Relaxed surfaces of CuZrBi (P4/nmm)

Miller indices refer to the conventional cell with roughly a = 4.0 Å, c = 8.2 Å. A slab's termination, or an adsorbate's site, needn't be the most stable one. Unless it was free, the lattice is the bulk crystal's, which may come from another functional.

A (001) slab (4 Bi, 4 Cu and 4 Zr atoms), relaxed in r2SCAN+rVV10:
12
Lattice="4.0873 0 0 0 4.0873 0 0 0 27.9941" pbc="T T F"
Bi 3.065 3.065 7.643
Zr 1.022 1.022 8.42
Cu 3.065 1.022 10.132
Cu 1.022 3.065 10.132
Zr 3.065 3.065 11.866
Bi 1.022 1.022 12.888
Bi 3.065 3.065 15.106
Zr 1.022 1.022 16.128
Cu 3.065 1.022 17.863
Cu 1.022 3.065 17.863
Zr 3.065 3.065 19.574
Bi 1.022 1.022 20.351
